Relaxed structures: Fd-3m MgRh2O4(111) on P63/mmc MoTe2(0001)

2 cells of MgRh2O4(111) on 6 of MoTe2(0001), with [1-10] along [1-100]; the film is strained by +1.9% and +1.9% in the plane and −1.6% along its normal. The learned potential PET-MAD placed the film on the substrate, for up to three pairs of terminations. DFT then relaxed up to 6 Å on each side of the interface, with the rest of the substrate held and the rest of the film rigid, and the same atoms of each slab alone.

The interface (20 Mg, 24 Mo, 80 O, 40 Rh and 48 Te atoms), relaxed in r2SCAN+rVV10:
212
Lattice="0 6.1415 0 -10.6375 0 0 0 0 64" pbc="T T F"
Te -8.87 1.024 6.666
Te -5.324 1.024 6.666
Te -1.778 1.024 6.666
Te -7.097 4.094 6.666
Te -3.551 4.094 6.666
Te -0.005 4.094 6.666
Mo -7.099 2.048 8.456
Mo -3.553 2.048 8.456
Mo -0.007 2.048 8.456
Mo -8.871 5.119 8.456
Mo -5.326 5.119 8.456
Mo -1.78 5.119 8.456
Te -8.87 1.024 10.249
Te -5.325 1.024 10.249
Te -1.779 1.024 10.249
Te -7.098 4.094 10.249
Te -3.552 4.094 10.249
Te -0.006 4.094 10.249
Te -7.092 2.047 13.727
Te -3.546 2.047 13.727
Te 0 2.047 13.727
Te -8.865 5.118 13.727
Te -5.319 5.118 13.727
Te -1.773 5.118 13.727
Mo -8.865 1.024 15.523
Mo -5.319 1.024 15.523
Mo -1.773 1.024 15.523
Mo -7.092 4.094 15.523
Mo -3.546 4.094 15.523
Mo 0 4.094 15.523
Te -7.092 2.047 17.318
Te -3.546 2.047 17.318
Te 0 2.047 17.318
Te -8.865 5.118 17.318
Te -5.319 5.118 17.318
Te -1.773 5.118 17.318
Te -8.865 1.024 20.847
Te -5.319 1.024 20.847
Te -1.773 1.024 20.847
Te -7.092 4.094 20.847
Te -3.546 4.094 20.847
Te 0 4.094 20.847
Mo -7.092 2.047 22.642
Mo -3.546 2.047 22.642
Mo 0 2.047 22.642
Mo -8.865 5.118 22.642
Mo -5.319 5.118 22.642
Mo -1.773 5.118 22.642
Te -8.865 1.024 24.438
Te -5.319 1.024 24.438
Te -1.773 1.024 24.438
Te -7.092 4.094 24.438
Te -3.546 4.094 24.438
Te 0 4.094 24.438
Te -3.654 2.201 27.862
Te -5.412 5.252 27.879
Te -1.867 5.252 27.933
Te -7.228 2.194 28.021
Te -0.055 2.188 27.955
Te -8.961 5.331 27.955
Mo -5.345 1.112 29.687
Mo -1.911 1.217 29.669
Mo -3.686 4.212 29.712
Mo -0.061 4.245 29.722
Mo -7.184 4.351 29.717
Mo -9.011 1.157 29.834
Te -1.88 5.296 31.449
Te -7.055 2.24 31.471
Te -3.652 2.193 31.518
Te -5.384 5.289 31.538
Te -0.247 2.279 31.582
Te -8.977 5.161 31.633
Rh -8.934 1.275 32.882
Mg -1.623 0.842 34.138
Mg -6.958 3.859 34.143
O -10.315 0.817 34.446
O -7.989 2.227 34.494
O -5.208 0.859 34.619
O -10.555 3.924 34.636
O -5.099 3.916 34.641
O -7.886 5.456 34.65
O -2.574 2.436 34.703
O -2.603 5.403 34.687
Rh -6.992 0.833 35.601
Rh -9.675 2.387 35.627
Rh -4.326 2.398 35.615
Rh -1.69 3.936 35.624
Rh -9.634 5.444 35.607
Rh -4.332 5.457 35.61
O -8.764 0.851 36.675
O -6.069 2.316 36.744
O -3.459 3.933 36.705
O -3.626 0.854 36.803
O -0.726 2.522 36.794
O -8.955 3.916 36.802
O -0.74 5.391 36.754
O -6.035 5.61 36.792
Mg -1.715 0.881 37.42
Mg -7.025 3.964 37.413
Rh -5.262 0.903 38.029
Rh -10.588 3.97 38.034
Mg -8.813 0.904 38.651
Mg -3.497 3.975 38.675
O -6.9 0.91 39.297
O -4.464 2.322 39.298
O -9.775 2.567 39.297
O -1.581 3.981 39.297
O -9.783 5.393 39.298
O -4.457 5.638 39.297
O -1.727 0.911 39.397
O -7.046 3.982 39.397
Rh -3.501 0.912 40.457
Rh -6.163 2.445 40.458
Rh -0.839 2.444 40.458
Rh -8.82 3.983 40.457
Rh -6.157 5.515 40.458
Rh -0.844 5.516 40.458
O -5.274 0.91 41.519
O -10.593 3.981 41.519
O -0.101 0.908 41.621
O -2.542 2.325 41.619
O -7.862 2.568 41.619
O -5.42 3.978 41.621
O -7.86 5.396 41.619
O -2.543 5.639 41.619
Mg -8.82 0.909 42.251
Mg -3.502 3.979 42.251
Rh -1.728 0.909 42.879
Rh -7.047 3.98 42.879
Mg -5.273 0.908 43.506
Mg -10.592 3.979 43.506
O -3.354 0.91 44.139
O -0.918 2.322 44.14
O -6.229 2.567 44.139
O -8.673 3.981 44.139
O -6.237 5.393 44.14
O -0.911 5.638 44.139
O -8.819 0.911 44.239
O -3.5 3.982 44.239
Rh -10.593 0.912 45.299
Rh -7.93 2.444 45.3
Rh -2.617 2.445 45.3
Rh -5.274 3.983 45.299
Rh -7.936 5.516 45.3
Rh -2.611 5.515 45.3
O -1.728 0.91 46.361
O -7.047 3.981 46.361
O -7.193 0.908 46.463
O -9.633 2.325 46.461
O -4.316 2.568 46.461
O -1.874 3.978 46.463
O -4.314 5.396 46.461
O -9.635 5.639 46.461
Mg -5.275 0.909 47.093
Mg -10.593 3.979 47.093
Rh -8.82 0.909 47.721
Rh -3.501 3.98 47.721
Mg -1.727 0.908 48.348
Mg -7.046 3.979 48.348
O -10.446 0.91 48.981
O -8.01 2.322 48.982
O -2.684 2.567 48.981
O -5.127 3.981 48.981
O -2.691 5.393 48.982
O -8.002 5.638 48.981
O -5.273 0.911 49.081
O -10.592 3.982 49.081
Rh -7.047 0.912 50.141
Rh -9.709 2.445 50.142
Rh -4.384 2.444 50.142
Rh -1.728 3.983 50.141
Rh -9.703 5.515 50.142
Rh -4.39 5.516 50.142
O -8.82 0.91 51.203
O -3.501 3.981 51.203
O -3.647 0.908 51.305
O -6.087 2.325 51.303
O -0.77 2.568 51.303
O -8.966 3.978 51.305
O -0.769 5.396 51.303
O -6.089 5.639 51.303
Mg -1.729 0.909 51.935
Mg -7.048 3.979 51.935
Rh -5.273 0.909 52.569
Rh -10.594 3.98 52.572
Mg -8.829 0.909 53.168
Mg -3.494 3.981 53.185
O -4.492 2.335 53.828
O -9.741 2.584 53.831
O -1.59 3.98 53.814
O -9.742 5.376 53.831
O -4.491 5.626 53.826
O -6.902 0.91 53.855
O -1.73 0.908 53.89
O -7.042 3.98 53.915
Rh -3.488 0.908 54.989
Rh -6.151 2.44 55.006
Rh -0.847 2.434 54.987
Rh -8.827 3.979 55.006
Rh -6.15 5.521 55.003
Rh -0.85 5.524 54.989
O -5.264 0.909 55.986
O -0.042 0.908 55.993
O -2.569 2.356 55.982
O -10.602 3.978 55.964
O -2.575 5.595 55.977
O -7.849 2.576 56.206
O -5.427 3.981 56.189
O -7.848 5.381 56.209
Mg -8.851 0.909 56.373
Mg -3.453 3.976 56.373
Rh -7.028 3.977 57.428

The strained slab of Fd-3m MgRh2O4(111) alone (20 Mg, 80 O and 40 Rh atoms), relaxed in r2SCAN+rVV10:
140
Lattice="0 6.1415 0 -10.6375 0 0 0 0 38.4" pbc="T T F"
Rh -8.894 1.036 7.08
Mg -1.785 1.036 8.147
Mg -7.051 4.108 8.128
O -10.471 1.036 8.331
O -8.036 2.459 8.331
O -8.037 5.756 8.33
O -5.289 1.036 8.52
O -2.686 2.655 8.543
O -5.211 4.107 8.537
O -0.006 4.107 8.514
O -2.686 5.559 8.543
Rh -7.064 1.036 9.49
Rh -9.75 2.583 9.5
Rh -4.41 2.578 9.51
Rh -1.772 4.107 9.514
Rh -9.75 5.631 9.5
Rh -4.41 5.636 9.51
O -8.851 1.036 10.553
O -3.534 4.107 10.606
O -3.667 1.036 10.686
O -6.148 2.441 10.665
O -0.784 2.676 10.672
O -8.996 4.107 10.655
O -0.785 5.538 10.672
O -6.148 5.772 10.665
Mg -1.768 1.036 11.335
Mg -7.074 4.107 11.337
Rh -5.307 1.036 11.928
Rh -10.63 4.107 11.934
Mg -8.853 1.036 12.538
Mg -3.536 4.106 12.568
O -6.937 1.038 13.198
O -4.5 2.45 13.199
O -9.812 2.695 13.199
O -1.618 4.109 13.198
O -9.819 5.521 13.199
O -4.493 5.766 13.199
O -1.764 1.038 13.298
O -7.082 4.109 13.298
Rh -3.538 1.04 14.359
Rh -6.199 2.573 14.359
Rh -0.875 2.572 14.36
Rh -8.856 4.11 14.359
Rh -6.194 5.643 14.36
Rh -0.881 5.644 14.359
O -5.311 1.038 15.421
O -10.629 4.108 15.421
O -0.138 1.036 15.522
O -2.578 2.453 15.52
O -7.898 2.696 15.52
O -5.456 4.106 15.522
O -7.897 5.523 15.52
O -2.579 5.767 15.52
Mg -8.857 1.037 16.153
Mg -3.538 4.107 16.153
Rh -1.765 1.037 16.78
Rh -7.083 4.108 16.78
Mg -5.309 1.036 17.408
Mg -10.628 4.106 17.408
O -3.391 1.038 18.04
O -0.955 2.45 18.041
O -6.266 2.695 18.041
O -8.71 4.109 18.04
O -6.273 5.521 18.041
O -0.947 5.766 18.041
O -8.855 1.038 18.14
O -3.537 4.109 18.14
Rh -10.629 1.04 19.201
Rh -7.967 2.572 19.202
Rh -2.654 2.573 19.201
Rh -5.311 4.11 19.201
Rh -7.972 5.644 19.201
Rh -2.648 5.643 19.202
O -1.765 1.038 20.262
O -7.083 4.108 20.262
O -7.229 1.036 20.364
O -9.67 2.453 20.362
O -4.352 2.696 20.362
O -1.911 4.106 20.364
O -4.351 5.523 20.362
O -9.671 5.767 20.362
Mg -5.311 1.037 20.995
Mg -10.63 4.107 20.995
Rh -8.856 1.037 21.622
Rh -3.537 4.108 21.622
Mg -1.764 1.036 22.25
Mg -7.082 4.106 22.25
O -10.482 1.038 22.882
O -8.046 2.45 22.883
O -2.72 2.695 22.883
O -5.164 4.109 22.882
O -2.728 5.521 22.883
O -8.039 5.766 22.883
O -5.309 1.038 22.982
O -10.628 4.109 22.982
Rh -7.083 1.04 24.043
Rh -9.745 2.573 24.043
Rh -4.421 2.572 24.044
Rh -1.765 4.11 24.043
Rh -9.74 5.643 24.044
Rh -4.426 5.644 24.043
O -8.856 1.038 25.104
O -3.538 4.108 25.104
O -3.684 1.036 25.206
O -6.124 2.453 25.204
O -0.806 2.696 25.204
O -9.002 4.106 25.206
O -0.805 5.523 25.204
O -6.125 5.767 25.204
Mg -1.765 1.037 25.837
Mg -7.084 4.107 25.837
Rh -5.31 1.037 26.47
Rh -10.63 4.107 26.474
Mg -8.865 1.037 27.069
Mg -3.53 4.109 27.087
O -4.528 2.463 27.729
O -9.777 2.711 27.732
O -1.626 4.108 27.715
O -9.779 5.504 27.733
O -4.527 5.753 27.727
O -6.939 1.038 27.757
O -1.766 1.036 27.791
O -7.078 4.108 27.816
Rh -3.525 1.035 28.89
Rh -6.187 2.568 28.907
Rh -0.884 2.562 28.888
Rh -8.863 4.107 28.908
Rh -6.186 5.649 28.904
Rh -0.886 5.652 28.89
O -5.301 1.037 29.887
O -0.078 1.036 29.895
O -2.606 2.484 29.884
O -0.001 4.106 29.865
O -2.612 5.723 29.878
O -7.886 2.704 30.108
O -5.464 4.108 30.09
O -7.885 5.509 30.111
Mg -8.887 1.037 30.275
Mg -3.489 4.103 30.274
Rh -7.064 4.105 31.329
